Relaxed surfaces of ThRu2Ga2 (Fddd)

Miller indices refer to the conventional cell with roughly a = 4.9 Å, b = 10.9 Å, c = 14.0 Å. A slab's termination, or an adsorbate's site, needn't be the most stable one. Unless it was free, the lattice is the bulk crystal's, which may come from another functional.

A (101) slab with H added as an adsorbate (16 Ga, 1 H, 16 Ru and 8 Th atoms), relaxed in RPBE with the first 20 atoms held:
41
Lattice="7.5094 0 0 0 11.0323 0 0 0 23.6681" pbc="T T F"
Ru 4.7 1.699 6.717
Ru 0.946 9.334 6.717
Ga 2.443 0.499 6.781
Ga 6.198 10.533 6.781
Ga 6.598 3.408 6.884
Ga 2.843 7.624 6.884
Th 3.171 3.606 7.292
Th 6.926 7.426 7.292
Ru 0.223 1.3 7.604
Ru 3.978 9.732 7.604
Ru 0.591 4.171 8.729
Ru 4.346 6.861 8.729
Ga 5.766 4.837 9.239
Ga 2.011 6.195 9.239
Th 5.587 1.354 9.377
Th 1.832 9.678 9.377
Ga 1.629 1.995 9.514
Ga 5.383 9.037 9.514
Ru 3.384 4.081 9.853
Ru 7.139 6.951 9.853
Ru 3.28 1.38 11.284
Ru 7.064 9.56 11.336
Ga 5.007 3.472 11.672
Ga 1.324 7.568 11.686
Th 1.067 4.169 11.776
Th 4.82 6.807 11.775
Ga 0.889 0.649 11.88
Ga 4.632 10.285 11.918
Ru 6.06 1.282 12.386
Ru 2.322 9.745 12.752
Ru 6.474 4.202 13.523
Ru 2.717 6.705 13.541
Th 3.407 1.784 13.867
Th 7.174 9.059 13.927
H 1.839 10.671 14.085
Ga 0.005 2.072 14.246
Ru 1.968 3.732 14.443
Ga 4.241 4.908 14.367
Ga 0.506 5.961 14.407
Ga 3.828 8.76 14.416
Ru 5.741 7.118 14.475

A (101) slab with H added as an adsorbate (16 Ga, 1 H, 16 Ru and 8 Th atoms), relaxed in RPBE with the first 20 atoms held:
41
Lattice="7.5094 0 0 0 11.0323 0 0 0 23.6681" pbc="T T F"
Ru 4.7 1.699 6.717
Ru 0.946 9.334 6.717
Ga 2.443 0.499 6.781
Ga 6.198 10.533 6.781
Ga 6.598 3.408 6.884
Ga 2.843 7.624 6.884
Th 3.171 3.606 7.292
Th 6.926 7.426 7.292
Ru 0.223 1.3 7.604
Ru 3.978 9.732 7.604
Ru 0.591 4.171 8.729
Ru 4.346 6.861 8.729
Ga 5.766 4.837 9.239
Ga 2.011 6.195 9.239
Th 5.587 1.354 9.377
Th 1.832 9.678 9.377
Ga 1.629 1.995 9.514
Ga 5.383 9.037 9.514
Ru 3.384 4.081 9.853
Ru 7.139 6.951 9.853
Ru 3.267 1.406 11.326
Ru 7.078 9.526 11.335
Ga 5.002 3.512 11.637
Ga 1.39 7.467 11.636
Th 1.006 4.138 11.813
Th 4.992 6.876 11.826
Ga 0.88 0.657 11.911
Ga 4.685 10.313 11.924
Ru 6.06 1.331 12.351
Ru 2.335 9.699 12.451
Ru 6.298 4.157 13.604
Th 3.445 1.929 13.848
Ru 2.428 6.934 13.809
Th 7.438 8.985 13.918
Ga 7.502 2.054 14.245
Ga 3.863 8.95 14.276
Ga 4.045 5.058 14.361
Ru 5.604 7.134 14.388
Ru 1.85 3.768 14.48
Ga 0.315 5.901 14.537
H 1.913 7.705 15.198

A (101) slab with N added as an adsorbate (16 Ga, 1 N, 16 Ru and 8 Th atoms), relaxed in RPBE with the first 20 atoms held:
41
Lattice="7.5094 0 0 0 11.0323 0 0 0 23.6681" pbc="T T F"
Ru 4.7 1.699 6.717
Ru 0.946 9.334 6.717
Ga 2.443 0.499 6.781
Ga 6.198 10.533 6.781
Ga 6.598 3.408 6.884
Ga 2.843 7.624 6.884
Th 3.171 3.606 7.292
Th 6.926 7.426 7.292
Ru 0.223 1.3 7.604
Ru 3.978 9.732 7.604
Ru 0.591 4.171 8.729
Ru 4.346 6.861 8.729
Ga 5.766 4.837 9.239
Ga 2.011 6.195 9.239
Th 5.587 1.354 9.377
Th 1.832 9.678 9.377
Ga 1.629 1.995 9.514
Ga 5.383 9.037 9.514
Ru 3.384 4.081 9.853
Ru 7.139 6.951 9.853
Ru 3.289 1.403 11.256
Ru 7.073 9.543 11.331
Ga 4.914 3.455 11.738
Ga 1.35 7.545 11.664
Th 1.085 4.143 11.809
Th 4.865 6.865 11.839
Ga 4.623 10.305 11.84
Ga 0.921 0.658 11.893
Ru 6.077 1.277 12.326
Ru 2.282 9.715 12.714
Ru 6.424 4.225 13.513
Ru 2.692 6.821 13.597
Th 7.31 9.094 13.918
Th 3.45 1.576 14.047
Ga 0.019 2.104 14.201
Ru 1.87 3.842 14.342
Ga 4.158 4.91 14.322
Ga 0.481 5.985 14.433
Ru 5.72 7.107 14.407
N 3.164 10.521 14.528
Ga 3.87 8.777 14.691

A (101) slab with N added as an adsorbate (16 Ga, 1 N, 16 Ru and 8 Th atoms), relaxed in RPBE with the first 20 atoms held:
41
Lattice="7.5094 0 0 0 11.0323 0 0 0 23.6681" pbc="T T F"
Ru 4.7 1.699 6.717
Ru 0.946 9.334 6.717
Ga 2.443 0.499 6.781
Ga 6.198 10.533 6.781
Ga 6.598 3.408 6.884
Ga 2.843 7.624 6.884
Th 3.171 3.606 7.292
Th 6.926 7.426 7.292
Ru 0.223 1.3 7.604
Ru 3.978 9.732 7.604
Ru 0.591 4.171 8.729
Ru 4.346 6.861 8.729
Ga 5.766 4.837 9.239
Ga 2.011 6.195 9.239
Th 5.587 1.354 9.377
Th 1.832 9.678 9.377
Ga 1.629 1.995 9.514
Ga 5.383 9.037 9.514
Ru 3.384 4.081 9.853
Ru 7.139 6.951 9.853
Ru 3.32 1.409 11.316
Ru 7.121 9.572 11.276
Ga 5.032 3.534 11.622
Ga 1.248 7.521 11.685
Th 1.008 4.134 11.786
Ga 0.961 0.634 11.902
Th 4.927 6.965 11.912
Ga 4.775 10.346 11.95
Ru 6.142 1.363 12.359
Ru 2.468 9.67 12.438
Ru 6.294 4.17 13.602
Th 3.506 1.984 13.836
Ru 2.478 7.055 13.76
Th 7.457 9.298 14.022
Ga 0.051 2.108 14.268
Ru 1.815 3.923 14.398
Ga 4.037 5.059 14.386
Ga 0.285 6.063 14.367
Ru 5.524 7.07 14.394
N 2.159 8.948 14.43
Ga 4.106 9.132 14.514

A (101) slab (16 Ga, 16 Ru and 8 Th atoms), relaxed in RPBE with the first 20 atoms held:
40
Lattice="7.5094 0 0 0 11.0323 0 0 0 23.6681" pbc="T T F"
Ru 4.7 1.699 6.717
Ru 0.946 9.334 6.717
Ga 2.443 0.499 6.781
Ga 6.198 10.533 6.781
Ga 6.598 3.408 6.884
Ga 2.843 7.624 6.884
Th 3.171 3.606 7.292
Th 6.926 7.426 7.292
Ru 0.223 1.3 7.604
Ru 3.978 9.732 7.604
Ru 0.591 4.171 8.729
Ru 4.346 6.861 8.729
Ga 5.766 4.837 9.239
Ga 2.011 6.195 9.239
Th 5.587 1.354 9.377
Th 1.832 9.678 9.377
Ga 1.629 1.995 9.514
Ga 5.383 9.037 9.514
Ru 3.384 4.081 9.853
Ru 7.139 6.951 9.853
Ru 3.291 1.433 11.319
Ru 7.047 9.59 11.323
Ga 5.048 3.519 11.653
Ga 1.296 7.508 11.656
Th 1.086 4.16 11.793
Th 4.844 6.871 11.793
Ga 0.911 0.675 11.928
Ga 4.663 10.348 11.924
Ru 6.085 1.338 12.428
Ru 2.331 9.685 12.439
Ru 6.445 4.204 13.569
Ru 2.687 6.814 13.575
Th 3.506 1.913 13.878
Th 7.259 9.107 13.88
Ga 0.073 2.097 14.28
Ga 3.823 8.922 14.29
Ga 4.225 5.014 14.389
Ga 0.469 6.003 14.397
Ru 1.97 3.806 14.457
Ru 5.72 7.209 14.451
